Relaxed structures from a DFT study of Ti on Hf's site next to interstitial H in HfO2 (P21/c)

They can include metastable forms, forms that only their symmetry keeps from distorting, and reference structures, such as a clean host or a free molecule. Many lattices were held, and may come from another functional. Learned potentials proposed many of the starting structures, and made any amorphous part.

A supercell with the defect (1 H, 31 Hf, 64 O and 1 Ti atoms, charge +1), relaxed in r2SCAN:
97
Lattice="1.7293 0 -10.4475 9.3624 0 5.2101 -5.1136 -10.3633 0.0068" pbc="T T T"
O -1.316 -8.637 -9.631
Hf 0.401 -2.373 -9.35
Hf -2.497 -10.141 -8.9
O -0.768 -6.047 -8.652
O 4.342 -0.867 -8.645
O 1.065 -9.043 -7.957
O 1.058 -3.852 -7.96
O 1.553 -6.534 -7.743
O 1.53 -1.33 -7.693
O -1.748 -9.491 -7.014
O 3.346 -4.323 -7.025
Hf 0.003 -5.408 -6.774
Hf 5.081 -0.222 -6.751
Hf 5.06 -5.396 -6.733
Hf 2.197 -8.006 -6.322
Hf 2.168 -2.821 -6.301
Hf 7.296 -2.801 -6.302
O -1.2 -6.891 -6.037
O 3.912 -6.92 -6.036
O 3.893 -1.722 -6.034
O 0.618 -9.101 -5.339
O 5.733 -9.116 -5.328
O 0.59 -3.933 -5.332
O 5.726 -3.926 -5.328
O 1.127 -6.438 -5.13
O 6.218 -6.439 -5.111
O 6.215 -1.253 -5.119
O 1.078 -1.28 -5.041
O 2.944 -8.661 -4.433
O -2.181 -8.606 -4.4
O 2.931 -3.455 -4.421
O 8.046 -3.461 -4.422
Hf -0.449 -7.54 -4.15
Hf 4.646 -7.55 -4.13
Hf 4.647 -2.371 -4.147
Ti -0.38 -2.204 -4.088
Hf -3.341 -10.119 -3.677
Hf 1.755 -10.14 -3.7
Hf 6.867 -4.965 -3.697
Hf 1.734 -4.936 -3.711
O -1.634 -5.993 -3.459
O 3.471 -6.038 -3.421
O 8.569 -0.897 -3.39
O 3.491 -0.848 -3.425
O 0.178 -3.735 -2.775
O 0.192 -9.011 -2.725
O 5.296 -9.021 -2.718
O 5.301 -3.833 -2.714
O 0.657 -6.483 -2.513
O 5.785 -6.503 -2.495
O 0.69 -1.296 -2.503
O 5.802 -1.331 -2.503
O -2.611 -9.492 -1.788
O 2.497 -9.493 -1.809
O 2.485 -4.311 -1.807
O 7.627 -4.301 -1.798
Hf -0.904 -5.377 -1.534
Hf 4.213 -5.392 -1.532
Hf 4.224 -0.215 -1.53
Hf 9.32 -0.218 -1.517
Hf 1.313 -7.981 -1.099
Hf 6.438 -7.983 -1.092
Hf 1.32 -2.798 -1.1
Hf 6.452 -2.78 -1.124
O -2.063 -6.896 -0.823
O 3.037 -6.907 -0.817
O 3.064 -1.728 -0.814
O 8.181 -1.717 -0.71
O -0.243 -9.121 -0.106
O 4.88 -9.122 -0.107
O -0.242 -3.924 -0.13
O 4.961 -3.919 -0.079
O 0.248 -6.441 0.1
O 5.334 -6.45 0.113
O 0.25 -1.259 0.122
O 5.392 -1.282 0.113
H 8.012 -4.228 0.585
O 2.077 -8.681 0.786
O 2.078 -3.468 0.793
O 7.359 -3.538 0.803
Hf -1.319 -7.556 1.081
Hf 3.769 -7.575 1.077
Hf 3.782 -2.37 1.085
Hf 0.884 -10.158 1.517
Hf 0.898 -4.967 1.508
Hf 5.914 -5.03 1.572
O 2.618 -6.055 1.803
O 7.767 -0.979 1.78
O 4.432 -9.02 2.507
O 4.409 -3.846 2.507
O 4.925 -6.509 2.723
O 4.933 -1.34 2.714
O 1.658 -9.516 3.382
O 6.728 -4.306 3.401
Hf 8.489 -0.221 3.712
Hf 5.57 -7.99 4.149
O 7.287 -1.706 4.424

A supercell with the defect (1 H, 31 Hf, 64 O and 1 Ti atoms, charge +1), relaxed in HSE06:
97
Lattice="1.7293 0 -10.4475 9.3624 0 5.2101 -5.1136 -10.3633 0.0068" pbc="T T T"
O -1.304 -8.654 -9.65
Hf 0.395 -2.372 -9.349
Hf -2.493 -10.139 -8.9
O -0.78 -6.064 -8.636
O 4.33 -0.885 -8.625
O 1.077 -9.045 -7.966
O 1.07 -3.856 -7.973
O 1.543 -6.533 -7.737
O 1.516 -1.329 -7.682
O -1.735 -9.473 -7.034
O 3.358 -4.306 -7.046
Hf 0 -5.412 -6.776
Hf 5.056 -5.396 -6.732
Hf 5.076 -0.223 -6.749
Hf 2.202 -8.008 -6.322
Hf 2.173 -2.826 -6.303
Hf 7.3 -2.802 -6.302
O -1.212 -6.873 -6.019
O 3.9 -6.902 -6.016
O 3.879 -1.703 -6.013
O 0.63 -9.101 -5.348
O 5.745 -9.115 -5.336
O 0.607 -3.94 -5.347
O 5.737 -3.924 -5.335
O 1.116 -6.444 -5.122
O 6.206 -6.441 -5.102
O 6.202 -1.256 -5.111
O 1.062 -1.284 -5.026
O 2.957 -8.681 -4.452
O -2.168 -8.626 -4.42
O 2.943 -3.475 -4.442
O 8.056 -3.478 -4.44
Hf -0.454 -7.539 -4.151
Hf 4.64 -7.549 -4.128
Hf 4.641 -2.37 -4.147
Ti -0.388 -2.194 -4.084
Hf -3.338 -10.117 -3.675
Hf 1.76 -10.14 -3.7
Hf 6.871 -4.964 -3.697
Hf 1.736 -4.934 -3.714
O 3.46 -6.055 -3.402
O -1.644 -6.008 -3.442
O 3.479 -0.866 -3.405
O 8.556 -0.916 -3.369
O 0.191 -3.727 -2.791
O 0.205 -9.012 -2.733
O 5.308 -9.023 -2.726
O 5.312 -3.833 -2.721
O 0.645 -6.478 -2.506
O 5.773 -6.501 -2.486
O 0.678 -1.289 -2.494
O 5.792 -1.329 -2.492
O -2.598 -9.472 -1.806
O 2.509 -9.476 -1.827
O 2.497 -4.292 -1.828
O 7.638 -4.284 -1.815
Hf -0.911 -5.378 -1.533
Hf 4.208 -5.394 -1.533
Hf 4.219 -0.215 -1.529
Hf 9.313 -0.22 -1.515
Hf 1.317 -7.981 -1.1
Hf 6.442 -7.985 -1.092
Hf 1.324 -2.798 -1.103
Hf 6.456 -2.78 -1.124
O -2.074 -6.879 -0.804
O 3.024 -6.888 -0.798
O 3.052 -1.709 -0.794
O 8.172 -1.706 -0.688
O -0.231 -9.119 -0.114
O 4.891 -9.122 -0.115
O -0.229 -3.922 -0.143
O 4.976 -3.919 -0.085
O 5.321 -6.453 0.123
O 0.237 -6.444 0.107
O 0.236 -1.261 0.132
O 5.38 -1.283 0.121
H 8.024 -4.235 0.579
O 2.087 -8.696 0.766
O 7.372 -3.55 0.794
O 2.092 -3.486 0.771
Hf -1.322 -7.555 1.081
Hf 3.763 -7.574 1.077
Hf 3.777 -2.368 1.086
Hf 0.887 -10.156 1.515
Hf 0.904 -4.967 1.505
Hf 5.915 -5.032 1.575
O 2.607 -6.073 1.823
O 7.764 -0.991 1.794
O 4.444 -9.016 2.501
O 4.416 -3.847 2.5
O 4.918 -6.501 2.732
O 4.923 -1.337 2.722
O 1.669 -9.501 3.363
O 6.736 -4.292 3.386
Hf 8.484 -0.219 3.715
Hf 5.574 -7.99 4.149
O 7.275 -1.689 4.442

A supercell with the defect (1 H, 31 Hf, 64 O and 1 Ti atoms, charge +1), relaxed in PBEsol:
97
Lattice="1.7293 0 -10.4475 9.3624 0 5.2101 -5.1136 -10.3633 0.0068" pbc="T T T"
O -1.315 -8.637 -9.633
Hf 0.402 -2.367 -9.349
Hf -2.5 -10.135 -8.9
O -0.77 -6.047 -8.652
O 4.34 -0.866 -8.644
O 1.065 -9.042 -7.956
O 1.058 -3.851 -7.956
O 1.553 -6.535 -7.745
O 1.529 -1.331 -7.695
O -1.746 -9.491 -7.016
O 3.347 -4.323 -7.025
Hf 0.004 -5.414 -6.773
Hf 5.083 -0.227 -6.75
Hf 5.063 -5.401 -6.733
Hf 2.195 -8.011 -6.323
Hf 2.164 -2.826 -6.3
Hf 7.294 -2.806 -6.303
O -1.202 -6.892 -6.037
O 3.91 -6.92 -6.034
O 3.889 -1.723 -6.033
O 0.618 -9.102 -5.338
O 5.733 -9.117 -5.327
O 0.583 -3.935 -5.326
O 5.727 -3.927 -5.327
O 1.127 -6.437 -5.132
O 6.217 -6.438 -5.114
O 6.213 -1.252 -5.121
O 1.076 -1.279 -5.043
O 2.946 -8.661 -4.434
O -2.18 -8.605 -4.401
O 2.931 -3.456 -4.422
O 8.047 -3.46 -4.423
Hf -0.447 -7.536 -4.15
Hf 4.647 -7.545 -4.129
Hf 4.648 -2.367 -4.147
Ti -0.382 -2.2 -4.086
Hf -3.344 -10.115 -3.678
Hf 1.753 -10.136 -3.701
Hf 6.865 -4.96 -3.699
Hf 1.73 -4.932 -3.71
O -1.631 -5.988 -3.461
O 3.469 -6.038 -3.419
O 8.567 -0.897 -3.388
O 3.488 -0.848 -3.424
O 0.178 -3.734 -2.771
O 0.193 -9.011 -2.724
O 5.297 -9.02 -2.716
O 5.301 -3.832 -2.713
O 0.657 -6.485 -2.515
O 5.785 -6.504 -2.497
O 0.689 -1.297 -2.506
O 5.801 -1.333 -2.506
O -2.608 -9.493 -1.789
O 2.499 -9.494 -1.809
O 2.487 -4.311 -1.808
O 7.629 -4.302 -1.8
Hf -0.9 -5.381 -1.533
Hf 4.215 -5.397 -1.532
Hf 4.227 -0.22 -1.53
Hf 9.321 -0.224 -1.515
Hf 1.311 -7.986 -1.099
Hf 6.435 -7.988 -1.093
Hf 1.317 -2.802 -1.1
Hf 6.451 -2.786 -1.124
O -2.065 -6.896 -0.823
O 3.035 -6.906 -0.815
O 3.061 -1.728 -0.813
O 8.179 -1.718 -0.706
O -0.242 -9.121 -0.105
O 4.88 -9.122 -0.105
O -0.242 -3.924 -0.127
O 4.964 -3.918 -0.077
O 0.248 -6.439 0.098
O 5.334 -6.448 0.11
O 0.249 -1.258 0.12
O 5.39 -1.28 0.11
H 8.036 -4.235 0.586
O 2.079 -8.679 0.786
O 2.08 -3.467 0.791
O 7.364 -3.539 0.801
Hf -1.317 -7.55 1.081
Hf 3.772 -7.568 1.077
Hf 3.783 -2.364 1.086
Hf 0.881 -10.153 1.516
Hf 0.895 -4.962 1.509
Hf 5.915 -5.024 1.571
O 2.616 -6.053 1.805
O 7.764 -0.977 1.78
O 4.432 -9.019 2.509
O 4.41 -3.843 2.508
O 4.926 -6.51 2.72
O 4.932 -1.34 2.712
O 1.66 -9.516 3.381
O 6.73 -4.308 3.401
Hf 8.491 -0.225 3.712
Hf 5.568 -7.995 4.147
O 7.285 -1.707 4.424

A supercell with the defect (1 H, 31 Hf, 64 O and 1 Ti atoms, charge +1), relaxed in RPBE:
97
Lattice="1.7293 0 -10.4475 9.3624 0 5.2101 -5.1136 -10.3633 0.0068" pbc="T T T"
O -1.339 -8.601 -9.595
Hf 0.405 -2.371 -9.352
Hf -2.502 -10.141 -8.899
O -0.744 -6.011 -8.684
O 4.366 -0.829 -8.682
O 1.051 -9.04 -7.948
O 1.043 -3.845 -7.946
O 1.568 -6.537 -7.752
O 1.546 -1.333 -7.706
O -1.773 -9.529 -6.978
O 3.321 -4.36 -6.987
Hf 0.005 -5.404 -6.77
Hf 5.085 -0.221 -6.753
Hf 5.063 -5.397 -6.734
Hf 2.194 -8.005 -6.322
Hf 2.164 -2.818 -6.298
Hf 7.293 -2.802 -6.301
O 3.936 -6.955 -6.07
O -1.177 -6.928 -6.073
O 3.917 -1.76 -6.071
O 0.603 -9.103 -5.331
O 5.717 -9.122 -5.318
O 0.565 -3.923 -5.312
O 5.712 -3.93 -5.319
O 1.142 -6.426 -5.14
O 6.233 -6.435 -5.121
O 1.097 -1.273 -5.057
O 6.23 -1.246 -5.131
O -2.205 -8.567 -4.364
O 2.92 -8.622 -4.399
O 2.907 -3.418 -4.384
O 8.023 -3.425 -4.386
Hf -0.446 -7.539 -4.152
Hf 4.649 -7.548 -4.13
Hf 4.652 -2.371 -4.149
Ti -0.367 -2.21 -4.094
Hf -3.342 -10.118 -3.679
Hf 1.751 -10.138 -3.701
Hf 6.864 -4.965 -3.697
Hf 1.73 -4.935 -3.708
O -1.614 -5.96 -3.494
O 3.493 -6.002 -3.454
O 3.517 -0.811 -3.463
O 8.593 -0.859 -3.426
O 0.16 -3.734 -2.758
O 0.175 -9.008 -2.716
O 5.281 -9.016 -2.709
O 5.285 -3.829 -2.705
O 0.671 -6.49 -2.524
O 5.8 -6.507 -2.504
O 0.708 -1.305 -2.518
O 5.818 -1.336 -2.516
O -2.633 -9.531 -1.752
O 2.473 -9.528 -1.776
O 2.46 -4.349 -1.769
O 7.607 -4.334 -1.768
Hf -0.897 -5.376 -1.536
Hf 4.217 -5.391 -1.531
Hf 4.23 -0.217 -1.532
Hf 9.324 -0.217 -1.519
Hf 1.309 -7.981 -1.099
Hf 6.435 -7.982 -1.092
Hf 1.316 -2.799 -1.098
Hf 6.451 -2.781 -1.125
O -2.041 -6.93 -0.857
O 3.06 -6.942 -0.851
O 3.089 -1.768 -0.852
O 8.203 -1.747 -0.744
O -0.258 -9.126 -0.096
O 4.866 -9.124 -0.098
O -0.258 -3.927 -0.117
O 4.946 -3.921 -0.07
O 0.263 -6.436 0.09
O 5.349 -6.444 0.103
O 0.266 -1.255 0.11
O 5.408 -1.28 0.103
H 7.994 -4.22 0.611
O 2.058 -8.652 0.819
O 7.347 -3.514 0.829
O 2.054 -3.431 0.829
Hf -1.316 -7.554 1.08
Hf 3.774 -7.575 1.075
Hf 3.785 -2.37 1.083
Hf 0.881 -10.16 1.518
Hf 0.893 -4.967 1.512
Hf 5.911 -5.03 1.573
O 7.781 -0.962 1.748
O 2.64 -6.019 1.768
O 4.416 -9.022 2.515
O 4.396 -3.841 2.516
O 4.937 -6.52 2.715
O 4.948 -1.347 2.703
O 1.639 -9.546 3.413
O 6.709 -4.34 3.435
Hf 8.494 -0.224 3.707
Hf 5.567 -7.993 4.15
O 7.308 -1.74 4.392
